Relaxed structures from a DFT study of an N vacancy near the interface of SiO2 on Si3N4

They can include metastable forms and reference structures, such as a clean host or a free molecule. Learned potentials proposed many of the starting structures, and made any amorphous part.

A periodic cell (H22N161O150Si194, net moment 1 μB), relaxed in HSE06:
527
Lattice="11.3 11.3 0 -11.3 11.3 0 0.0291 0.0511 25.4063" pbc="T T T"
O 8.32 9.198 0.048
O -4.982 10.132 0.148
Si 3.309 9.666 0.172
O -2.252 5.925 0.344
Si -4.415 8.614 0.251
Si -8.089 9.709 0.319
O -0.777 10.597 0.332
O 10.606 10.618 0.291
N 1.742 17.782 0.35
N 1.841 6.506 0.352
Si 6.78 8.849 0.367
O -2.288 17.199 0.379
N -0.658 19.21 0.438
N -0.534 7.901 0.462
O 4.123 11.028 0.494
Si -1.62 2.247 0.652
Si -1.643 13.556 0.721
O 5.068 5.927 0.767
N 4.23 8.339 0.807
N -7.103 8.354 0.82
O 5.012 17.201 0.773
O -0.187 2.96 0.942
N 1.778 9.323 0.853
N 1.673 20.55 0.893
O -0.197 14.258 0.981
Si 6.156 16.087 1.048
Si 1.186 2.04 1.063
N -7.515 11.127 1.092
Si 1.177 13.336 1.08
Si -5.128 16.083 1.083
N -2.974 3.073 1.222
Si 5.608 10.746 1.185
Si 3.513 3.842 1.328
Si -5.781 10.899 1.288
N -2.986 14.389 1.313
Si 3.504 15.128 1.317
Si -1.259 6.632 1.409
Si -1.303 17.928 1.434
N 6.304 12.23 1.559
N -5.015 12.325 1.628
O 2.608 13.817 1.673
O -8.71 13.853 1.679
N -6.181 14.811 1.724
N 5.126 14.78 1.659
N -4.668 7.943 1.829
N -2.009 12.169 1.844
N 9.307 12.162 1.774
N 6.627 7.954 1.873
Si -0.639 11.132 1.893
Si 10.673 11.138 1.86
N -0.063 5.523 1.994
Si 1.558 6.149 1.966
Si 7.804 12.858 1.995
N -0.1 16.822 2.025
Si 1.526 17.432 1.976
Si -3.506 12.884 2.091
N 0.712 0.897 2.215
N 0.714 12.183 2.223
N 2.743 4.971 2.334
N 2.727 16.256 2.33
N -4.16 5.256 2.4
Si -6.256 8.407 2.379
Si 5.017 8.361 2.38
N -4.168 16.572 2.445
Si 1.411 9.231 2.578
Si 5.561 13.41 2.646
Si 1.312 20.488 2.587
Si -3.233 3.858 2.742
N 5.129 10.034 2.708
Si -5.766 13.448 2.727
N -0.228 9.78 2.846
N -6.084 10.047 2.804
Si -3.252 15.181 2.825
N -0.305 21.085 2.846
Si -3.891 6.897 2.944
N -2.137 7.103 2.89
H -0.918 9.044 2.942
Si -7.533 11.011 2.888
N -2.153 18.412 2.923
Si -3.904 18.212 2.981
H -1.028 20.384 2.953
N 1.519 7.557 3.067
N 1.475 18.84 3.09
N 7.119 13.798 3.327
Si -0.306 4.624 3.441
N -4.212 13.831 3.426
H 3.564 6.942 3.528
N -8.907 10.178 3.517
Si -0.311 15.915 3.472
H 3.608 18.207 3.48
N 2.458 10.148 3.6
N -6.984 12.56 3.633
N 0.887 3.427 3.729
N -1.798 3.847 3.706
N -6.893 7.482 3.69
N 4.398 7.477 3.714
Si 4.064 10.878 3.69
N 4.427 12.613 3.676
N 0.892 14.72 3.735
Si 0.717 1.696 3.828
Si 2.394 4.237 3.838
Si 0.742 12.984 3.838
N -1.799 15.142 3.762
Si 2.394 15.536 3.849
H -1.574 1.846 4.074
H -1.524 13.212 4.108
N -0.83 1.273 4.438
N -0.811 12.586 4.45
Si -1.636 6.72 4.528
N -0.129 6.002 4.628
N -4.473 7.354 4.568
N 6.81 7.37 4.603
Si -1.646 18.008 4.552
N 2.418 5.66 4.726
Si 1.353 6.919 4.717
N 2.419 16.965 4.729
N -0.139 17.29 4.662
Si 1.344 18.212 4.734
N -9.337 12.437 4.904
N 1.994 12.439 4.914
N 3.435 3.517 4.988
N 3.43 14.826 5.006
N -2.842 5.553 5.106
Si -9.403 10.712 5.1
Si 1.883 10.708 5.147
Si -7.771 13.154 5.103
Si 3.565 13.167 5.128
N -2.873 16.848 5.118
Si -6.053 7.194 5.156
Si 5.231 7.189 5.187
H -3.868 13.744 5.212
H 7.398 13.75 5.173
Si -2.272 4.007 5.425
Si -2.27 15.319 5.475
N 0.305 10.433 5.691
N 0.327 21.698 5.667
N -2.036 7.784 5.835
Si -1.025 11.627 5.79
Si 10.283 11.594 5.769
Si -3.508 6.84 5.913
N 8.039 14.011 5.929
Si -3.523 18.138 5.937
N -2.043 19.065 5.861
Si 3.299 4.974 5.961
N 4.857 5.651 6.037
N -3.229 14.001 5.973
Si 3.308 16.286 5.964
N 4.868 16.96 6.021
N 1.851 7.668 6.221
N -8.226 10.134 6.239
N 1.861 18.99 6.217
H -0.437 4.953 6.334
N -2.386 10.69 6.275
N 8.915 10.67 6.265
N 2.978 10.113 6.372
H 5.507 10.643 6.422
H -5.746 10.661 6.429
H -0.468 16.321 6.393
N -6.231 8.266 6.549
N -1.116 4.258 6.619
N 5.037 8.266 6.567
N -7.123 12.825 6.682
N 4.174 12.832 6.715
N -1.143 15.623 6.68
Si -7.939 8.515 6.796
Si 3.326 8.5 6.843
Si -2.006 9.09 6.884
Si -2.016 20.377 6.898
Si -7.02 11.123 6.972
Si 4.242 11.12 6.976
N -0.571 0.836 7.306
N -0.589 12.166 7.333
N 2.267 5.143 7.366
N -4.292 6.548 7.388
Si 0.343 10.654 7.397
N 2.286 16.466 7.377
Si -5.515 16.559 7.446
Si 5.796 16.566 7.429
N -4.313 17.847 7.407
Si 0.35 21.924 7.373
Si 7.459 13.778 7.528
Si -3.834 13.785 7.56
Si 1.815 6.762 7.745
N -3.605 9.159 7.733
N 7.676 9.155 7.729
Si -3.323 10.893 7.75
Si 7.966 10.889 7.737
N -5.24 14.833 7.652
N 6.062 14.838 7.651
Si 1.837 18.088 7.747
Si -4.968 8.128 7.844
Si 6.31 8.129 7.855
N -4.509 12.166 7.92
N 6.784 12.161 7.904
N -0.549 20.575 7.948
N -0.549 9.288 7.95
N -9.672 11.493 8.134
Si -6.625 13.835 8.087
Si 4.675 13.848 8.103
Si -1.049 3.773 8.22
N 1.609 11.533 8.164
N 0.583 3.138 8.268
N 3.152 7.646 8.348
N 0.576 14.473 8.284
Si -1.058 15.107 8.267
N 3.174 18.987 8.327
Si 0.528 1.476 8.404
Si 0.514 12.812 8.424
N -2.377 2.696 8.479
N -2.383 14.025 8.523
Si 1.951 4.045 8.629
Si 1.957 15.367 8.639
N -7.089 10.838 8.698
N 4.201 10.845 8.713
N 4.914 16.839 8.85
N 4.905 5.52 8.868
N 0.565 6.941 8.935
N -8.038 14.373 8.878
N 3.264 14.391 8.895
N 0.587 18.245 8.941
N 8.867 11.15 9.173
N -2.428 11.165 9.19
Si -5.641 11.665 9.236
Si 5.651 11.667 9.232
Si 0.233 8.599 9.292
Si 0.236 19.897 9.297
Si -8.711 10.961 9.427
Si 2.582 10.974 9.437
Si 4.307 18.311 9.439
Si 4.295 6.992 9.454
N -5.673 8.141 9.458
N 5.606 8.135 9.466
N -1.084 4.838 9.565
Si 9.402 12.745 9.563
Si -1.901 12.762 9.588
N -1.088 16.172 9.608
H -6.017 16.262 9.625
H 5.286 16.281 9.608
N -6.21 13.151 9.709
N 5.093 13.157 9.717
N 1.683 9.545 9.857
N 1.688 20.84 9.859
N -0.219 1.246 9.958
N -0.225 12.581 9.982
H -1.95 4.847 10.081
N 1.701 4.824 10.156
Si 0.233 5.727 10.191
H -1.917 16.118 10.18
N 1.71 16.136 10.17
Si 0.249 17.044 10.211
N -4.834 10.644 10.295
N 6.46 10.64 10.287
Si -7.741 13.587 10.412
Si 3.56 13.594 10.424
Si -3.252 11.179 10.678
Si 8.045 11.172 10.663
N -8.9 12.286 10.659
N 2.4 12.296 10.678
Si -5.426 9.133 10.838
Si 5.86 9.134 10.839
N -0.401 8.676 10.884
N -0.396 19.975 10.888
N 3.861 6.477 11.044
H -2.509 7.039 11.027
N -2.869 12.875 10.984
N 8.437 12.868 10.961
N 3.87 17.79 11.031
H -2.5 18.332 11.044
Si 2.917 5.012 11.348
Si 0.645 0.846 11.36
Si 0.646 12.161 11.372
Si 2.93 16.323 11.352
Si 1.166 9.208 11.455
Si 1.174 20.503 11.458
N -7.636 14.769 11.706
N 3.666 14.776 11.715
N -0.144 6.243 11.826
Si -1.334 7.533 11.758
N -0.127 17.554 11.848
Si -1.327 18.834 11.77
O -4.245 8.742 11.917
O 7.043 8.739 11.915
N -6.821 9.166 11.906
N 4.467 9.163 11.911
N -2.591 10.755 12.23
N 8.7 10.752 12.218
Si -7.531 7.634 12.312
Si 3.757 7.63 12.317
N -10.349 10.667 12.267
N 0.942 10.673 12.266
N 2.03 8.006 12.386
N 2.043 19.314 12.395
Si -2.218 12.468 12.49
Si 9.078 12.464 12.473
N -0.516 1.579 12.581
N -0.515 12.891 12.597
O 2.216 5.406 12.772
O 2.241 16.722 12.781
Si 1.142 6.609 12.919
O -5.699 16.038 12.94
O 5.603 16.037 12.936
Si 1.159 17.919 12.937
Si -3.857 9.935 12.995
Si 7.435 9.934 12.989
N -5.205 11.059 13.025
N 6.086 11.058 13.022
Si -6.774 14.83 13.246
N -1.692 8.16 13.311
Si -6.679 10.238 13.305
Si 4.611 10.237 13.306
Si 4.525 14.834 13.254
N -1.695 19.465 13.318
H -1.125 8.978 13.505
O -8.027 11.12 13.501
O 3.266 11.121 13.504
H -1.126 20.279 13.52
O 8.036 12.938 13.649
O -5.889 13.538 13.581
O 5.405 13.538 13.585
N -6.641 7.053 13.75
O -3.257 12.937 13.671
N 4.647 7.052 13.756
Si -9.585 10.741 13.784
Si 1.705 10.747 13.782
Si -5.29 5.962 13.911
O -3.844 6.75 13.887
Si -4.788 12.443 13.947
Si 6.508 12.443 13.94
Si -5.3 17.263 13.92
O -3.852 18.052 13.901
Si 0.113 1.865 14.12
Si 0.117 13.182 14.133
O 1.172 3.073 14.189
O 1.18 14.387 14.198
O 0.83 6.883 14.498
Si -2.889 7.94 14.513
O 0.846 18.192 14.516
Si -2.893 19.244 14.518
O 3.591 3.726 14.599
N -3.728 9.441 14.643
N 7.566 9.444 14.64
O -10.362 11.862 14.61
O 0.937 11.87 14.615
O 3.597 15.033 14.614
O 1.52 9.425 14.656
O 1.537 20.727 14.674
N -6.446 9.547 14.89
N 4.847 9.549 14.892
O -1.057 2.116 15.182
Si -6.775 7.92 15.239
Si 4.51 7.923 15.243
O -1.046 13.452 15.197
O -5.101 5.163 15.32
O -5.119 16.469 15.333
Si 2.238 3.284 15.404
Si 1.523 8.024 15.437
Si 2.241 14.596 15.418
O -4.905 11.832 15.46
O 6.396 11.833 15.454
Si 1.544 19.327 15.459
Si -5.01 10.194 15.621
Si 6.285 10.196 15.618
O 3.039 7.635 15.826
O 3.061 18.929 15.832
O -2.19 7.762 15.955
O -2.183 19.075 15.957
O -8.874 13.178 16.242
O -5.656 7.405 16.322
O 5.624 7.409 16.332
O 2.416 13.185 16.251
O 1.524 4.365 16.429
O 1.531 15.679 16.447
Si -4.964 5.973 16.707
Si -4.971 17.284 16.717
Si -1.06 1.975 16.782
O -0.788 5.811 16.83
Si -1.054 13.294 16.796
O -0.793 17.113 16.838
O 0.798 8.258 16.852
O 0.836 19.557 16.884
Si -2 6.795 17.23
O -5.137 9.975 17.234
O 6.159 9.976 17.231
O 8.756 12.829 17.165
O -2.542 12.857 17.169
Si -1.999 18.108 17.234
O 0.101 0.982 17.28
O -3.472 6.098 17.329
O 0.088 12.271 17.277
O -3.474 17.416 17.325
Si 0.206 4.658 17.368
Si -9.593 12.211 17.382
Si 1.693 12.201 17.375
Si 0.214 15.977 17.39
O -0.748 3.376 17.476
O -9.323 10.589 17.502
O 1.966 10.579 17.478
O -0.717 14.678 17.513
O 5.473 16.436 17.743
O -5.81 16.449 17.772
Si 1.22 9.248 18.076
Si 1.231 20.562 18.107
O -6.587 14.131 18.421
O 4.684 14.104 18.389
Si 7.978 13.095 18.544
Si -5.452 10.784 18.608
Si 5.84 10.781 18.606
Si -3.311 13.097 18.557
O -3.996 14.564 18.609
O 7.279 14.556 18.577
O -1.646 7.515 18.652
O -6.901 11.488 18.747
O -4.447 12.01 18.709
O 6.843 12.008 18.71
O -9.009 12.896 18.732
O 2.269 12.87 18.735
Si 5.807 15.219 18.734
O -1.648 18.832 18.656
O -0.192 21.001 18.748
O -0.189 9.683 18.751
O 4.387 11.472 18.751
Si -5.46 15.242 18.769
O 0.608 5.035 18.869
O 0.604 16.389 18.887
O 2.123 8.367 19.124
Si 3.832 12.947 19.136
Si -7.447 12.963 19.142
O 2.107 19.707 19.197
Si -1.326 8.842 19.544
Si -1.323 20.16 19.547
O -2.236 12.8 19.717
O 9.053 12.825 19.711
O -2.739 9.585 19.766
O 8.569 9.614 19.763
O -5.263 9.85 19.924
O 6.041 9.849 19.922
O 3.881 6.557 20.187
O 5.75 15.936 20.173
O -5.48 15.974 20.206
O 3.842 17.878 20.231
Si 2.523 7.435 20.405
Si 0.759 4.941 20.466
Si 0.746 16.268 20.487
Si 2.502 18.776 20.484
O 1.876 3.804 20.726
O -7.352 13.404 20.692
O 3.924 13.403 20.682
O 1.852 15.114 20.72
Si -3.93 9.849 20.849
Si 7.377 9.877 20.841
O 1.329 6.418 20.854
O 1.311 17.739 20.911
Si 4.888 5.648 21.101
O -0.727 8.732 21.06
Si 4.847 16.916 21.086
O -0.721 20.049 21.063
Si -2.327 12.291 21.249
Si 8.972 12.309 21.24
O -0.623 4.534 21.259
O -0.639 15.837 21.267
Si 3.173 3.256 21.516
O -3.633 11.329 21.493
O 7.656 11.36 21.484
Si 3.139 14.543 21.513
O -1.065 11.356 21.62
O 10.224 11.362 21.612
O 2.85 8.411 21.653
O 2.842 19.758 21.736
O -2.311 2.416 22.042
O 4.035 4.559 21.953
O -5.497 6.529 21.989
O 5.797 6.593 22.032
O -4.038 8.717 22.002
O 7.291 8.757 22.005
O -2.332 13.708 22.039
O 4.005 15.839 21.961
Si -0.48 9.944 22.139
Si -0.499 21.255 22.155
O 1.105 10.222 22.343
Si -1.226 3.56 22.448
Si -1.255 14.86 22.448
O 1.077 21.559 22.398
O -8.596 13.792 22.833
O 2.656 13.772 22.821
Si -4.48 7.408 22.873
Si 6.824 7.488 22.912
Si 2.155 9.129 22.898
O 0.025 2.71 22.99
O -0.018 13.997 23.005
Si 2.15 20.5 22.982
O -3.186 6.508 23.267
O -3.219 17.851 23.333
O -1.174 9.464 23.512
O -1.243 20.769 23.506
Si 1.442 2.969 23.685
O -1.934 4.354 23.67
Si 1.404 14.256 23.687
O -1.97 15.672 23.655
O 1.44 15.935 23.742
O 1.489 4.647 23.758
O 1.247 8.113 23.782
O 1.222 19.45 23.806
O 3.25 9.684 23.948
O 3.731 6.556 24.011
O 3.657 17.86 24.026
O -8.107 9.808 24.075
Si -2.932 5.384 24.419
N -5.176 7.781 24.396
N 6.131 7.964 24.419
Si -2.955 16.685 24.439
Si 2.581 5.53 24.59
Si 2.512 16.823 24.591
H -1.678 1.817 24.683
H -1.726 13.145 24.747
O 1.53 1.911 24.91
O 1.499 13.206 24.919
O -4.342 4.781 24.992
O -4.348 16.049 25.014
Si -6.586 7.161 25.137
Si 4.782 7.172 25.119
Si -1.324 9.277 25.105
Si -1.391 20.645 25.109
O 3.388 4.258 25.191
O 3.323 15.551 25.187
Si 1.114 8.023 25.39
O -2.836 8.875 25.385
Si 1.014 19.305 25.397
